Relaxed structures: Fdd2 Y3Ge5(011) on P-421m BaTe3(001)

2 cells of Y3Ge5(011) on 2 of BaTe3(001), with [100] along [110]; the film is strained by +2.1% and −1.9% in the plane and +0.0% along its normal. The learned potential PET-MAD placed the film on the substrate, for up to three pairs of terminations. DFT then relaxed up to 6 Å on each side of the interface, with the rest of the substrate held and the rest of the film rigid, and the same atoms of each slab alone.

The interface (20 Ba, 60 Ge, 60 Te and 36 Y atoms), relaxed in r2SCAN+rVV10:
176
Lattice="7.9709 7.9709 0 -7.9709 7.9709 0 0 0 51.2" pbc="T T F"
Te -1.604 2.402 6.574
Te 1.576 5.581 6.575
Te -1.604 10.373 6.574
Te 1.576 13.551 6.575
Te -0.013 3.99 8.225
Te -0.013 11.961 8.225
Ba -0.004 0.017 8.659
Ba -3.996 4.002 8.66
Ba 3.975 4.002 8.66
Ba -0.004 7.987 8.659
Te -3.98 7.982 9.43
Te 3.991 7.982 9.43
Te -2.316 6.306 10.921
Te 5.655 6.306 10.921
Te -5.657 9.646 10.923
Te 2.314 9.646 10.923
Te -1.648 2.346 10.966
Te 1.638 5.632 10.964
Te -1.648 10.317 10.966
Te 1.638 13.603 10.964
Te 0 3.985 12.589
Te 0 11.956 12.589
Ba 0 0 13.126
Ba -3.985 3.985 13.126
Ba 3.985 3.985 13.126
Ba 0 7.971 13.126
Te -3.985 7.971 13.664
Te 3.985 7.971 13.664
Te -2.385 6.37 15.324
Te 5.586 6.37 15.324
Te -5.586 9.572 15.324
Te 2.385 9.572 15.324
Te -1.601 2.385 15.356
Te 1.601 5.586 15.356
Te -1.601 10.356 15.356
Te 1.601 13.557 15.356
Te 0 3.985 17.015
Te 0 11.956 17.015
Ba 0 0 17.553
Ba -3.985 3.985 17.553
Ba 3.985 3.985 17.553
Ba 0 7.971 17.553
Te -3.985 7.971 18.09
Te 3.985 7.971 18.09
Te -1.601 2.385 19.782
Te 1.601 5.586 19.782
Te -2.385 6.37 19.75
Te 5.586 6.37 19.75
Te -5.586 9.572 19.75
Te 2.385 9.572 19.75
Te -1.601 10.356 19.782
Te 1.601 13.557 19.782
Te 0 3.985 21.442
Te 0 11.956 21.442
Ba 0 0 21.979
Ba -3.985 3.985 21.979
Ba 3.985 3.985 21.979
Ba 0 7.971 21.979
Te -3.985 7.971 22.517
Te 3.985 7.971 22.517
Te -2.448 6.224 24.073
Te 5.716 6.392 24.061
Te -1.761 2.322 24.214
Te 2.312 9.487 24.173
Te -5.519 9.632 24.162
Te 1.648 13.636 24.228
Te 1.703 5.637 24.354
Te -1.694 10.247 24.504
Te -0.076 3.955 25.677
Te 0.039 12.006 25.8
Ba -7.733 8.163 26.409
Ba -0.601 7.434 26.586
Ba 3.706 11.696 26.602
Ba 4.362 4.798 26.73
Te -4.213 7.096 27.837
Te 4.657 8.283 27.771
Te 2.136 2.606 28.317
Te 1.382 9.425 28.471
Te -0.778 13.611 28.729
Te -1.626 4.826 28.875
Ge -0.375 2.518 29.247
Ge 2.944 7.113 29.495
Ge -1.191 9.761 29.518
Ge -5.586 5.906 29.727
Y 6.072 8.275 30.515
Y -2.749 7.312 30.618
Y 2.156 4.389 30.715
Y 1.121 11.448 30.678
Ge -4.706 9.523 31.238
Ge 4.072 10.36 31.226
Ge 4.619 5.721 31.337
Ge 0.17 6.452 31.366
Ge -0.856 13.615 31.422
Ge 0.703 1.721 31.464
Ge -4.189 4.855 31.504
Ge -0.296 8.841 31.625
Y -1.333 3.978 32.258
Y -6.315 7.004 32.414
Y 2.658 7.975 32.435
Y -2.333 10.946 32.377
Ge 5.117 9.509 33.348
Ge 1.143 5.505 33.443
Ge -3.896 8.482 33.401
Ge 0.117 12.403 33.423
Ge 3.655 5.01 33.548
Ge -0.356 1.028 33.594
Ge -3.296 6 33.554
Ge 0.706 9.95 33.611
Y 1.998 2.647 34.176
Y 5.971 6.643 34.203
Y -0.999 7.608 34.231
Y 3.014 11.619 34.18
Ge -0.621 4.781 35.174
Ge 3.365 8.766 35.174
Ge -3.136 10.25 35.176
Ge 0.85 14.235 35.176
Y -1.618 2.173 36.071
Y 2.367 6.158 36.071
Y -4.511 7.249 36.066
Y -0.526 11.234 36.066
Ge -3.391 4.511 36.548
Ge 0.594 8.497 36.548
Ge -6.874 8.987 36.522
Ge -2.888 12.972 36.522
Ge -2.038 8.664 36.849
Ge 1.948 12.649 36.849
Ge 0.957 3.663 36.85
Ge 4.942 7.648 36.85
Y -1.16 5.907 37.847
Y 2.826 9.892 37.847
Y -4.259 10.765 37.852
Y -0.274 14.75 37.852
Ge -2.757 3.414 38.744
Ge 1.228 7.399 38.744
Ge -5.75 8.377 38.736
Ge -1.765 12.363 38.736
Ge 1.716 4.9 38.922
Ge -3.25 7.896 38.939
Ge 5.701 8.886 38.922
Ge 0.735 11.881 38.939
Y 0.104 2.517 39.558
Y -4.862 5.522 39.558
Y 4.09 6.502 39.558
Y -0.876 9.508 39.558
Ge -2.082 5.252 40.562
Ge -7.583 7.711 40.557
Ge 1.903 9.237 40.562
Ge -3.598 11.697 40.557
Y 0.552 6.17 41.402
Y -4.532 9.065 41.404
Y 4.537 10.155 41.402
Y -0.546 13.051 41.404
Ge 1.649 3.377 42.005
Ge 5.635 7.363 42.005
Ge -1.739 7.954 41.991
Ge 2.246 11.94 41.991
Ge -0.982 3.563 42.163
Ge -5.909 6.609 42.163
Ge 3.004 7.548 42.163
Ge -1.923 10.595 42.163
Y -0.064 0.835 43.256
Y 3.922 4.821 43.256
Y -3.185 5.692 43.255
Y 0.801 9.678 43.255
Ge 2.354 2.402 44.305
Ge 6.339 6.387 44.305
Ge -0.759 7.255 44.29
Ge 3.227 11.241 44.29
Ge -2.182 2.976 44.373
Ge 1.804 6.961 44.373
Ge -5.32 7.807 44.368
Ge -1.335 11.793 44.368
Y 0.291 4.462 44.605
Y 4.276 8.448 44.605
Y -2.819 9.322 44.601
Y 1.166 13.307 44.601

The strained slab of Fdd2 Y3Ge5(011) alone (60 Ge and 36 Y atoms), relaxed in r2SCAN+rVV10:
96
Lattice="7.9709 7.9709 0 -7.9709 7.9709 0 0 0 28" pbc="T T F"
Ge -0.315 2.94 6.545
Ge -5.3 5.929 6.542
Ge 3.67 6.926 6.545
Ge -1.315 9.914 6.542
Y 2.108 4.463 7.566
Y -2.835 7.491 7.565
Y 6.094 8.448 7.566
Y 1.15 11.476 7.565
Ge -0.052 6.359 8.204
Ge -4.73 9.65 8.205
Ge 3.934 10.345 8.204
Ge -0.745 13.636 8.205
Ge 0.77 1.714 8.268
Ge -4.07 4.844 8.263
Ge 4.755 5.699 8.268
Ge -0.085 8.83 8.263
Y -1.378 3.912 9.294
Y -6.267 6.993 9.293
Y 2.607 7.898 9.294
Y -2.282 10.978 9.293
Ge 1.105 5.465 10.252
Ge -3.833 8.495 10.252
Ge 5.09 9.451 10.252
Ge 0.153 12.48 10.252
Ge -0.375 1.032 10.436
Ge 3.61 5.018 10.436
Ge -3.389 5.987 10.431
Ge 0.597 9.973 10.431
Y 2 2.649 11.081
Y 5.985 6.634 11.081
Y -1.02 7.601 11.081
Y 2.965 11.586 11.081
Ge -0.648 4.794 12.051
Ge 3.338 8.779 12.051
Ge -3.163 10.263 12.053
Ge 0.822 14.248 12.053
Y -1.645 2.186 12.948
Y 2.34 6.171 12.948
Y -4.538 7.262 12.943
Y -0.553 11.247 12.943
Ge -3.419 4.524 13.425
Ge 0.567 8.51 13.425
Ge -6.901 9 13.399
Ge -2.916 12.985 13.399
Ge 0.929 3.676 13.727
Ge 4.915 7.661 13.727
Ge -2.065 8.677 13.726
Ge 1.92 12.663 13.726
Y -1.187 5.92 14.724
Y 2.799 9.905 14.724
Y -4.287 10.778 14.729
Y -0.301 14.764 14.729
Ge -2.784 3.427 15.621
Ge 1.201 7.412 15.621
Ge -5.777 8.39 15.613
Ge -1.792 12.376 15.613
Ge 1.689 4.913 15.798
Ge -3.277 7.909 15.816
Ge 5.674 8.899 15.798
Ge 0.708 11.895 15.816
Y 0.077 2.53 16.435
Y -4.889 5.535 16.435
Y 4.062 6.515 16.435
Y -0.904 9.521 16.435
Ge -2.109 5.265 17.438
Ge -7.611 7.724 17.434
Ge 1.876 9.25 17.438
Ge -3.625 11.71 17.434
Y 0.524 6.183 18.279
Y -4.559 9.078 18.28
Y 4.51 10.168 18.279
Y -0.573 13.064 18.28
Ge 1.622 3.39 18.882
Ge 5.608 7.376 18.882
Ge -1.766 7.967 18.867
Ge 2.219 11.953 18.867
Ge -1.009 3.576 19.04
Ge -5.936 6.622 19.039
Ge 2.976 7.561 19.04
Ge -1.95 10.608 19.039
Y -0.091 0.848 20.133
Y 3.894 4.834 20.133
Y -3.212 5.705 20.132
Y 0.773 9.691 20.132
Ge 2.326 2.415 21.181
Ge -2.209 2.989 21.25
Ge 6.312 6.4 21.181
Ge 1.777 6.975 21.25
Ge -0.786 7.268 21.167
Ge -5.347 7.82 21.245
Ge 3.2 11.254 21.167
Ge -1.362 11.806 21.245
Y 0.263 4.475 21.482
Y 4.249 8.461 21.482
Y -2.846 9.335 21.478
Y 1.139 13.32 21.478

The interface (20 Ba, 60 Ge, 60 Te and 36 Y atoms), relaxed in r2SCAN+rVV10:
176
Lattice="7.9709 7.9709 0 -7.9709 7.9709 0 0 0 53.76" pbc="T T F"
Te -1.604 2.402 6.951
Te 1.576 5.581 6.952
Te -1.604 10.373 6.951
Te 1.576 13.551 6.952
Te -0.013 3.99 8.602
Te -0.013 11.961 8.602
Ba -0.004 0.017 9.036
Ba -3.996 4.002 9.037
Ba 3.975 4.002 9.037
Ba -0.004 7.987 9.036
Te -3.98 7.982 9.807
Te 3.991 7.982 9.807
Te -1.648 2.346 11.343
Te 1.638 5.632 11.341
Te -2.316 6.306 11.299
Te 5.655 6.306 11.299
Te -5.657 9.646 11.3
Te 2.314 9.646 11.3
Te -1.648 10.317 11.343
Te 1.638 13.603 11.341
Te 0 3.985 12.966
Te 0 11.956 12.966
Ba 0 0 13.504
Ba -3.985 3.985 13.504
Ba 3.985 3.985 13.504
Ba 0 7.971 13.504
Te -3.985 7.971 14.041
Te 3.985 7.971 14.041
Te -1.601 2.385 15.733
Te 1.601 5.586 15.733
Te -2.385 6.37 15.701
Te 5.586 6.37 15.701
Te -5.586 9.572 15.701
Te 2.385 9.572 15.701
Te -1.601 10.356 15.733
Te 1.601 13.557 15.733
Te 0 3.985 17.393
Te 0 11.956 17.393
Ba 0 0 17.93
Ba -3.985 3.985 17.93
Ba 3.985 3.985 17.93
Ba 0 7.971 17.93
Te -3.985 7.971 18.467
Te 3.985 7.971 18.467
Te -2.385 6.37 20.127
Te 5.586 6.37 20.127
Te -5.586 9.572 20.127
Te 2.385 9.572 20.127
Te -1.601 2.385 20.159
Te 1.601 5.586 20.159
Te -1.601 10.356 20.159
Te 1.601 13.557 20.159
Te 0 3.985 21.819
Te 0 11.956 21.819
Ba 0 0 22.356
Ba -3.985 3.985 22.356
Ba 3.985 3.985 22.356
Ba 0 7.971 22.356
Te -3.985 7.971 22.894
Te 3.985 7.971 22.894
Te -2.348 6.334 24.5
Te 5.623 6.335 24.5
Te -1.673 2.268 24.629
Te 1.712 5.66 24.635
Te -5.578 9.566 24.567
Te 2.39 9.564 24.566
Te -1.675 10.246 24.636
Te 1.718 13.63 24.63
Te -0.001 3.976 26.039
Te 0.008 11.96 26.04
Ba -3.929 4.054 26.868
Ba 4.045 4.07 26.86
Ba -0.083 7.913 26.859
Ba 7.905 7.914 26.867
Te -3.356 7.274 28.719
Te 4.687 7.344 28.72
Te -5.632 9.631 28.8
Te 2.333 9.614 28.797
Te -1.24 5.258 29.004
Te -1.267 13.197 29.008
Y -2.79 5.899 31.486
Y 6.071 6.79 31.485
Y 1.268 9.799 31.55
Y 2.171 2.733 31.55
Ge 0.116 4.855 32.05
Ge -4.896 7.895 32.08
Ge 4.076 8.896 32.079
Ge -0.854 11.855 32.05
Ge -0.241 7.392 32.171
Ge -7.426 8.254 32.191
Ge 3.716 11.426 32.191
Ge -3.392 12.212 32.171
Y -1.395 2.441 33.218
Y 2.6 6.405 33.215
Y -2.403 9.373 33.213
Y 1.56 13.368 33.216
Ge 1.12 3.971 34.207
Ge -3.954 6.89 34.192
Ge 5.082 7.959 34.194
Ge 0.035 10.852 34.206
Ge -3.397 4.399 34.364
Ge 0.598 8.361 34.357
Ge -4.364 11.374 34.359
Ge -0.401 15.369 34.365
Y -1.039 6.032 34.984
Y -6.029 9.032 34.998
Y 2.94 10.029 34.999
Y -2.031 13.01 34.983
Ge -0.604 3.196 35.962
Ge 3.376 7.18 35.965
Ge -3.182 8.607 35.962
Ge 0.802 12.587 35.959
Y 2.322 4.577 36.873
Y -4.556 5.668 36.868
Y 6.308 8.563 36.873
Y -0.571 9.653 36.868
Ge -6.919 7.406 37.325
Ge -2.933 11.391 37.325
Ge 0.549 6.916 37.351
Ge 4.534 10.901 37.351
Ge 0.912 2.082 37.653
Ge 4.897 6.067 37.653
Ge -2.083 7.083 37.652
Ge 1.903 11.069 37.652
Y -1.205 4.326 38.65
Y 2.781 8.311 38.65
Y -4.304 9.184 38.655
Y -0.319 13.17 38.655
Ge 1.183 5.818 39.547
Ge -5.795 6.796 39.538
Ge 5.169 9.804 39.547
Ge -1.81 10.782 39.538
Ge 1.671 3.319 39.724
Ge -3.295 6.315 39.742
Ge 5.656 7.305 39.724
Ge 0.69 10.301 39.742
Y 0.059 0.936 40.361
Y 4.045 4.921 40.361
Y -0.921 7.927 40.361
Y 3.064 11.912 40.361
Ge -2.106 3.609 41.349
Ge 1.879 7.595 41.349
Ge -3.577 10.097 41.347
Ge 0.409 14.082 41.347
Y 0.541 4.625 42.207
Y -4.607 7.45 42.208
Y 4.527 8.61 42.207
Y -0.622 11.435 42.208
Ge 1.64 1.856 42.678
Ge 5.626 5.841 42.678
Ge -1.837 6.348 42.674
Ge 2.148 10.334 42.674
Ge -0.948 2.06 43.002
Ge 3.038 6.046 43.002
Ge -2.042 8.94 43.003
Ge 1.944 12.925 43.003
Y -3.225 4.187 44.038
Y 0.76 8.173 44.038
Y -4.167 11.216 44.037
Y -0.181 15.201 44.037
Ge -0.658 5.775 44.909
Ge -5.757 8.651 44.919
Ge 3.328 9.76 44.909
Ge -1.772 12.637 44.919
Ge 1.842 5.42 45.104
Ge -5.401 6.151 45.1
Ge 5.827 9.406 45.104
Ge -1.416 10.136 45.1
Y -2.931 7.634 45.645
Y 1.054 11.62 45.645
Y 0.352 2.954 45.651
Y 4.337 6.939 45.651
Ge -1.821 4.857 46.766
Ge 2.165 8.842 46.766
Ge -4.828 9.809 46.77
Ge -0.842 13.795 46.77

The strained slab of Fdd2 Y3Ge5(011) alone (60 Ge and 36 Y atoms), relaxed in r2SCAN+rVV10:
96
Lattice="7.9709 7.9709 0 -7.9709 7.9709 0 0 0 28" pbc="T T F"
Y 2.344 2.574 6.498
Y -2.556 5.645 6.496
Y 6.33 6.559 6.498
Y 1.43 9.631 6.496
Ge 0.275 4.691 6.739
Ge -4.674 7.713 6.741
Ge 4.26 8.676 6.739
Ge -0.689 11.699 6.741
Ge -0.089 7.228 6.822
Ge -7.212 8.079 6.824
Ge 3.897 11.214 6.822
Ge -3.226 12.065 6.824
Y -1.244 2.256 7.955
Y 2.742 6.241 7.955
Y -2.237 9.233 7.954
Y 1.748 13.219 7.954
Ge 1.222 3.828 8.936
Ge -3.806 6.767 8.934
Ge 5.207 7.813 8.936
Ge 0.179 10.753 8.934
Ge -3.27 4.246 9.079
Ge 0.715 8.232 9.079
Ge -4.23 11.258 9.083
Ge -0.245 15.243 9.083
Y -0.9 5.898 9.71
Y -5.882 8.888 9.71
Y 3.085 9.884 9.71
Y -1.897 12.874 9.71
Ge -0.54 3.085 10.702
Ge 3.446 7.07 10.702
Ge -3.071 8.542 10.7
Ge 0.915 12.527 10.7
Y 2.437 4.463 11.591
Y -4.441 5.553 11.586
Y 6.423 8.448 11.591
Y -0.456 9.539 11.586
Ge -6.804 7.291 12.042
Ge -2.818 11.277 12.042
Ge 0.664 6.801 12.068
Ge 4.649 10.787 12.068
Ge 1.026 1.967 12.37
Ge 5.012 5.953 12.37
Ge -1.968 6.969 12.37
Ge 2.018 10.954 12.37
Y -1.09 4.211 13.367
Y 2.896 8.197 13.367
Y -4.19 9.07 13.372
Y -0.204 13.055 13.372
Ge 1.298 5.704 14.264
Ge -5.68 6.682 14.256
Ge 5.284 9.689 14.264
Ge -1.695 10.667 14.256
Ge 1.786 3.205 14.441
Ge 5.771 7.19 14.441
Ge -3.18 6.201 14.459
Ge 0.805 10.186 14.459
Y 0.174 0.821 15.078
Y 4.16 4.807 15.078
Y -0.807 7.812 15.079
Y 3.179 11.798 15.079
Ge -1.991 3.495 16.066
Ge 1.994 7.48 16.066
Ge -3.462 9.982 16.064
Ge 0.524 13.967 16.064
Y 0.656 4.51 16.925
Y -4.492 7.335 16.925
Y 4.642 8.495 16.925
Y -0.507 11.321 16.925
Ge -1.722 6.234 17.391
Ge -6.216 9.712 17.395
Ge 2.263 10.219 17.391
Ge -2.23 13.698 17.395
Ge -0.833 1.946 17.72
Ge 3.152 5.931 17.72
Ge -1.927 8.826 17.72
Ge 2.058 12.811 17.72
Y -3.11 4.073 18.756
Y 0.875 8.058 18.756
Y -4.052 11.101 18.754
Y -0.066 15.087 18.754
Ge -0.543 5.66 19.626
Ge -5.642 8.537 19.636
Ge 3.443 9.646 19.626
Ge -1.657 12.522 19.636
Ge 1.957 5.306 19.821
Ge -5.286 6.036 19.818
Ge 5.942 9.291 19.821
Ge -1.301 10.022 19.818
Y 0.466 2.839 20.369
Y 4.452 6.825 20.369
Y -2.816 7.519 20.363
Y 1.169 11.505 20.363
Ge -1.706 4.742 21.483
Ge 2.28 8.728 21.483
Ge -4.713 9.695 21.487
Ge -0.727 13.68 21.487
